Relaxed structures: Au on InAs(110)

The contact is strained to fit the semiconductor's face, in one or more orientations, and the learned potential PET-MAD chose the terminations. DFT then relaxed each cell, with the semiconductor's middle held.

A periodic cell with two interfaces (As24Au39In28), relaxed in r2SCAN:
91
Lattice="0 6.1079 0 -8.6379 0 0 0.9699 -0.0378 41.0418" pbc="T T T"
In -4.319 0 1.08
In 0 0 1.08
As -6.478 1.527 1.08
As -2.16 1.527 1.08
In -6.478 3.054 3.239
In -2.159 3.054 3.239
As -4.319 4.581 3.239
As 0 4.581 3.239
In -4.319 0 5.399
In 0 0 5.399
As -6.478 1.527 5.399
As -2.159 1.527 5.399
In -2.195 3.081 7.542
As 0.011 4.544 7.511
In -6.44 3.051 7.56
As -4.327 4.62 7.583
In 0.003 0.073 9.576
As -6.446 1.546 9.731
As -2.188 1.515 9.664
In -4.324 6.06 9.825
As -0.048 4.643 11.709
In -2.115 2.885 11.912
In -6.568 3.036 11.967
As -4.287 4.493 11.999
Au -8.168 0.682 12.863
Au -1.259 2.239 14.425
Au -3.998 5.389 14.358
In -4.061 2.144 14.522
Au -6.85 2.266 14.591
In -1.113 5.163 14.574
Au -6.832 5.154 14.743
Au -2.606 0.518 16.578
Au 0.271 0.649 16.598
Au -5.436 3.624 16.648
Au -2.608 3.614 16.603
Au 0.25 3.599 16.637
Au -5.439 0.571 16.655
Au -1.167 2.074 18.647
Au -6.944 5.14 18.649
Au -4.023 5.13 18.647
Au -6.907 2.089 18.66
Au -4.033 2.092 18.668
Au -1.131 5.152 18.651
Au -5.482 0.524 20.644
Au -2.593 0.541 20.646
Au 0.293 0.575 20.666
Au -5.475 3.645 20.665
Au -2.588 3.623 20.673
Au 0.284 3.6 20.671
Au -4.055 2.067 22.642
Au -1.161 2.059 22.635
Au -6.883 2.07 22.659
Au -6.93 5.143 22.689
Au -4.029 5.162 22.677
Au -1.132 5.155 22.679
Au -2.581 3.582 24.631
Au -2.586 0.585 24.717
Au 0.291 0.578 24.738
Au 0.277 3.507 24.687
Au -5.483 3.635 24.682
Au -5.472 0.565 24.765
In -1.158 5.143 26.741
Au -6.995 2.076 26.828
In -4.116 2.2 26.756
Au -1.252 2.252 26.836
Au -6.951 4.978 26.764
Au -4.026 5.058 26.765
As -5.47 1.646 29.11
In -7.594 6.071 29.128
As -1.239 1.395 29.193
In -3.446 5.913 29.223
In -1.162 3.02 31.279
In -5.513 3.07 31.338
As -7.664 4.576 31.32
As -3.331 4.521 31.424
In -7.674 -0.028 33.492
In -3.335 0.005 33.516
As -5.516 1.493 33.474
As -1.174 1.515 33.472
In -5.508 3.016 35.643
In -1.19 3.016 35.643
As -7.668 4.543 35.643
As -3.349 4.543 35.643
As -5.508 1.489 37.803
As -1.19 1.489 37.803
In -7.668 6.07 37.803
In -3.349 6.07 37.803
In -5.508 3.016 39.962
In -1.19 3.016 39.962
As -7.668 4.543 39.962
As -3.349 4.543 39.962

A periodic cell with two interfaces (As24Au36In29), relaxed in r2SCAN:
89
Lattice="4.319 6.1079 0 -4.319 6.1079 0 1.9583 -1.3559 41.0552" pbc="T T T"
In 0 6.108 1.08
In 4.319 6.108 1.08
As -2.16 7.635 1.08
As 2.16 7.635 1.08
In 2.159 3.054 3.239
As 0 4.581 3.239
In 2.159 9.162 3.239
As 0 10.689 3.239
In 0 6.108 5.399
In 4.319 6.108 5.399
As -2.16 7.635 5.399
As 2.16 7.635 5.399
As -0.005 4.565 7.521
As 0 10.675 7.524
In 2.158 3.041 7.584
In 2.156 9.14 7.595
In -0.003 6.127 9.631
In 4.317 6.132 9.633
As -2.161 7.659 9.773
As 2.156 7.654 9.793
As -0.017 4.528 11.728
As 0.003 10.645 11.732
In 2.158 3.02 12.051
In 2.148 9.092 12.107
In -0.038 6.211 13.727
In 4.359 6.168 13.781
Au 2.159 1.764 14.432
Au 2.159 7.751 14.461
Au -2.154 4.557 14.905
Au 2.153 4.647 15.015
Au -0.008 2.924 15.95
Au 0.003 9.053 15.956
Au -0.016 5.94 16.453
Au 4.323 5.93 16.522
Au 2.163 1.458 17.332
Au 2.145 7.516 17.373
Au -2.168 4.375 17.655
Au 2.132 4.391 17.779
Au -0.038 2.758 18.795
Au -0.01 8.893 18.805
Au -0.063 5.798 19.17
Au 4.248 5.776 19.251
Au 2.086 1.28 20.161
Au 2.079 7.357 20.217
Au -2.221 4.281 20.395
Au 2.066 4.328 20.553
Au -0.102 2.708 21.566
Au -0.105 8.827 21.583
Au -0.161 5.789 21.906
Au 4.238 5.795 22.022
Au 2.029 1.379 22.934
Au 2.047 7.301 23.006
Au 1.95 10.208 23.15
Au 1.989 4.342 23.362
Au -0.237 2.802 24.35
Au -0.089 8.633 24.41
Au -0.69 5.718 24.688
In 4.554 5.435 24.854
Au 1.948 6.114 25.582
Au 1.736 1.424 25.794
Au 1.756 9.568 26.549
Au 3.05 3.779 26.743
Au 0.261 4.049 26.847
In -0.036 7.422 27.036
In 3.636 7.583 27.134
In -2.375 4.673 28.967
In 1.921 4.624 29.117
As -0.222 6.211 29.327
As 4.077 6.192 29.301
As 1.926 3.187 31.344
As 1.956 9.347 31.256
In -0.233 1.672 31.399
In -0.202 7.835 31.417
In -2.363 4.726 33.461
In 1.948 4.738 33.488
As -0.208 6.264 33.523
As 4.111 6.252 33.53
In -0.201 1.698 35.657
As 1.958 3.225 35.657
In -0.201 7.806 35.657
As 1.958 9.333 35.657
In -2.361 4.752 37.816
In 1.958 4.752 37.816
As -0.201 6.279 37.816
As 4.118 6.279 37.816
In -0.201 1.698 39.976
As 1.958 3.225 39.976
In -0.201 7.806 39.976
As 1.958 9.333 39.976

A periodic cell with two interfaces (As44Au83In48), relaxed in r2SCAN:
175
Lattice="8.6379 0 0 0 12.2159 0 -0.4918 2.9023 39.1199" pbc="T T T"
As 2.16 1.527 1.08
As 6.478 1.527 1.08
In 0 6.108 1.08
In 4.319 6.108 1.08
As 2.16 7.635 1.08
As 6.478 7.635 1.08
In 0 12.216 1.08
In 4.319 12.216 1.08
In 2.159 3.054 3.239
In 6.478 3.054 3.239
As 0 4.581 3.239
As 4.319 4.581 3.239
In 2.159 9.162 3.239
In 6.478 9.162 3.239
As 0 10.689 3.239
As 4.319 10.689 3.239
As 2.159 1.527 5.399
As 6.478 1.527 5.399
In 0 6.108 5.399
In 4.319 6.108 5.399
As 2.159 7.635 5.399
As 6.478 7.635 5.399
In 0 12.216 5.399
In 4.319 12.216 5.399
In 6.468 3.072 7.519
As 0.012 4.554 7.515
As 4.312 4.574 7.547
In 2.185 9.197 7.528
In 6.484 9.228 7.512
In 2.145 3.029 7.556
As 0.009 10.708 7.574
As 4.312 10.756 7.649
In 4.488 6.202 9.622
As 2.26 7.59 9.629
As 6.676 7.686 9.629
As 2.004 1.491 9.686
As 6.383 1.567 9.676
In 0.076 5.988 9.714
In 8.469 12.123 9.819
In 4.255 12.212 9.938
In 1.132 2.743 11.842
In 2.528 9.111 11.752
As 4.629 4.933 11.939
In 6.239 2.822 12.049
In 7.434 8.738 11.962
Au 6.28 11.348 11.972
Au 8.316 5.015 12.173
Au 0.512 10.947 12.213
Au 3.534 11.601 12.492
Au 7.992 1.089 13.237
Au 3.352 2.05 13.345
Au 2.438 4.858 13.263
Au 6.064 6.427 13.341
Au 1 7.429 13.289
Au 4.927 9.128 13.256
Au 2.495 9.662 14.634
Au 1.68 12.332 14.566
Au 5.661 1.582 14.699
Au 3.556 7.037 14.712
Au 0.833 2.942 14.776
Au 7.405 8.379 14.807
Au 6.551 11.11 14.78
Au 4.689 4.257 14.92
Au 8.388 5.544 14.918
Au 4.059 11.716 16.075
Au 5.014 9.058 16.235
Au 0.274 10.382 16.199
Au 8.019 13.099 16.226
Au 3.197 2.196 16.28
Au 7.017 3.56 16.329
Au 2.213 4.969 16.299
Au 6.004 6.334 16.341
Au 1.219 7.679 16.314
Au 5.556 1.509 17.719
Au 0.781 2.911 17.746
Au 2.673 9.733 17.715
Au 6.489 11.055 17.701
Au 1.724 12.408 17.703
Au 4.594 4.268 17.802
Au -0.212 5.638 17.814
Au 3.634 7.009 17.76
Au 7.463 8.367 17.761
Au 3.152 2.216 19.243
Au 0.271 10.394 19.237
Au 4.113 11.73 19.219
Au 7.943 13.083 19.221
Au 6.982 3.573 19.274
Au 2.192 4.961 19.279
Au 6.038 6.324 19.312
Au 1.239 7.685 19.276
Au 5.069 9.03 19.252
Au 0.736 2.915 20.715
Au 4.589 4.279 20.739
Au 2.677 9.713 20.737
Au 6.517 11.047 20.741
Au 1.702 12.402 20.726
Au 5.532 13.739 20.747
Au -0.209 5.638 20.767
Au 3.632 6.996 20.756
Au 7.479 8.357 20.758
Au 3.126 2.233 22.173
Au 6.944 3.559 22.197
Au 1.259 7.689 22.244
Au 5.096 9.03 22.246
Au 7.917 13.055 22.222
Au 2.191 4.975 22.266
Au 6.024 6.341 22.297
Au 0.263 10.356 22.284
Au 4.121 11.722 22.258
Au 0.713 2.879 23.687
Au 4.581 4.325 23.716
Au -0.251 5.657 23.716
Au 2.738 9.73 23.737
Au 1.664 12.389 23.699
Au 3.663 7.033 23.81
Au 7.515 8.334 23.794
Au 6.531 11.043 23.828
Au 5.496 13.646 23.802
Au 3.114 2.25 25.025
Au 6.941 3.538 24.994
Au 2.14 5.03 25.099
Au 1.255 7.686 25.294
Au 5.139 8.947 25.26
Au 7.949 13.137 25.324
Au 0.318 10.467 25.382
Au 6.069 6.291 25.46
Au 3.968 11.86 25.461
Au 6.407 11.045 26.713
In 7.562 8.397 26.789
As 2.153 11.002 27.025
In 3.2 8.577 27.078
As 6.04 4.513 27.308
In 8.205 2.762 27.361
As 1.666 4.345 27.414
In 3.91 2.958 27.498
In 6.091 11.847 29.203
As 8.117 7.599 29.318
As 3.784 7.47 29.414
In 1.752 12.157 29.395
In 1.601 5.991 29.461
In 6.014 6.029 29.494
As 4.006 13.513 29.501
As 8.148 13.519 29.52
As 5.963 10.548 31.535
As 1.658 10.559 31.53
In 3.854 2.906 31.575
In 8.163 2.91 31.588
As 1.675 4.425 31.585
As 6.005 4.434 31.585
In 3.805 9.031 31.563
In 8.118 9.051 31.564
In 1.668 5.956 33.721
In 5.987 5.956 33.721
As 3.827 7.483 33.721
As 8.146 7.483 33.721
In 1.668 12.064 33.721
In 5.987 12.064 33.721
As 3.827 13.591 33.721
As 8.146 13.591 33.721
In 3.827 2.902 35.881
In 8.146 2.902 35.881
As 1.668 4.429 35.881
As 5.987 4.429 35.881
In 3.827 9.01 35.881
In 8.146 9.01 35.881
As 1.668 10.537 35.881
As 5.987 10.537 35.881
In 1.668 5.956 38.04
In 5.987 5.956 38.04
As 3.827 7.483 38.04
As 8.146 7.483 38.04
In 1.668 12.064 38.04
In 5.987 12.064 38.04
As 3.827 13.591 38.04
As 8.146 13.591 38.04

A periodic cell with two interfaces (As39Au62In41), relaxed in r2SCAN:
142
Lattice="4.319 6.1079 0 -8.6379 6.1079 0 -2.3816 1.1487 42.6771" pbc="T T T"
As -2.159 1.527 1.08
In -8.638 6.108 1.08
In -4.319 6.108 1.08
In 0 6.108 1.08
As -6.478 7.635 1.08
As -2.159 7.635 1.08
In -2.16 3.054 3.239
As -4.319 4.581 3.239
As 0 4.581 3.239
In -6.478 9.162 3.239
In -2.159 9.162 3.239
As -4.319 10.689 3.239
As -2.159 1.527 5.399
In -8.638 6.108 5.399
In -4.319 6.108 5.399
In 0 6.108 5.399
As -6.478 7.635 5.399
As -2.159 7.635 5.399
In -6.5 9.18 7.532
In -2.156 9.193 7.548
As -4.34 10.688 7.548
In -2.158 3.046 7.569
As -4.299 4.589 7.575
As -0.014 4.601 7.574
As -6.471 7.507 9.572
In -8.707 6.106 9.707
In -0.019 6.181 9.713
As -2.152 7.732 9.732
As -2.185 1.579 9.764
In -4.247 6.095 9.761
In -6.56 8.953 11.712
As -0.033 4.47 11.752
As -4.401 10.666 11.856
In -2.243 2.97 12.066
In -2.425 8.886 12.149
As -3.868 5.108 12.215
Au -8.231 6.106 13.836
Au -5.665 4.833 13.906
Au -2.913 6.767 13.867
Au -0.479 8.285 13.941
Au -0.048 5.554 14.016
Au -5.793 7.686 14.019
Au 2.151 7.376 14.13
Au 0.162 2.747 14.191
In -6.042 10.491 14.353
Au -1.955 5.317 16.256
Au -4.647 6.382 16.276
Au -2.329 8.1 16.276
Au -2.721 10.848 16.305
Au -4.255 3.648 16.355
Au 0.395 6.976 16.464
Au -7.432 7.499 16.509
Au -5.004 9.142 16.533
Au -1.559 2.585 16.57
Au 0.783 4.214 16.628
Au -5.452 12.017 16.587
Au -3.617 5.141 18.783
Au -6.335 6.247 18.85
Au -1.663 9.571 18.782
Au -3.26 2.358 18.892
Au -0.906 4.051 18.937
Au -1.281 6.808 18.862
Au -3.971 7.89 18.862
Au -6.732 9.015 18.931
Au -4.35 10.692 18.894
Au 1.481 5.715 18.965
Au -9.114 7.366 18.992
Au -5.3 4.994 21.234
Au 0.229 2.762 21.327
Au -2.561 3.879 21.26
Au -0.21 5.558 21.321
Au -2.957 6.654 21.288
Au -5.672 7.745 21.337
Au -0.591 8.315 21.316
Au -3.295 9.432 21.282
Au -6.037 10.559 21.288
Au -8.041 6.1 21.363
Au 2.175 7.197 21.408
Au -4.212 3.772 23.632
Au 0.948 4.319 23.624
Au -4.949 9.339 23.633
Au -1.44 2.688 23.714
Au -6.95 4.892 23.701
Au -1.92 5.442 23.711
Au -4.594 6.589 23.818
Au 0.505 7.115 23.789
Au -7.325 7.673 23.839
Au -2.231 8.206 23.805
Au -5.382 12.142 23.992
Au -5.277 4.92 25.993
Au -0.144 5.484 25.988
Au -6.145 10.182 26.023
Au -2.61 3.717 26.157
Au -7.958 6.096 26.217
Au -3.451 9.289 26.168
Au -2.876 6.576 26.298
Au -0.619 8.264 26.428
Au -8.582 8.81 26.361
In 2.127 7.106 26.529
Au -5.663 7.681 27.108
In -4.611 10.152 28.538
In -4.561 3.994 28.564
In -0.272 4.268 28.624
As -6.686 5.743 28.573
As -2.504 5.709 28.669
As -6.674 11.834 28.822
In -2.419 7.247 30.814
In -6.714 7.295 30.752
As -0.249 8.739 30.825
As -8.857 8.828 30.784
As -4.54 8.799 30.823
In 1.964 7.3 30.905
In -4.56 4.213 32.943
As -6.699 5.761 32.93
In -0.21 4.216 32.957
As -2.386 5.716 32.966
In -4.528 10.334 32.967
As -6.691 11.848 33.021
In -6.697 7.256 35.112
In -2.383 7.253 35.117
In 1.935 7.28 35.148
As -8.853 8.792 35.119
As -4.536 8.789 35.118
As -0.232 8.795 35.113
In -4.541 4.203 37.278
In -0.222 4.203 37.278
As -6.701 5.73 37.278
As -2.382 5.73 37.278
In -4.541 10.311 37.278
As -6.701 11.838 37.278
In -6.701 7.257 39.438
In -2.382 7.257 39.438
In 1.937 7.257 39.438
As -8.86 8.784 39.438
As -4.541 8.784 39.438
As -0.222 8.784 39.438
In -4.541 4.203 41.597
In -0.222 4.203 41.597
As -6.701 5.73 41.597
As -2.382 5.73 41.597
In -4.541 10.311 41.597
As -6.701 11.838 41.597
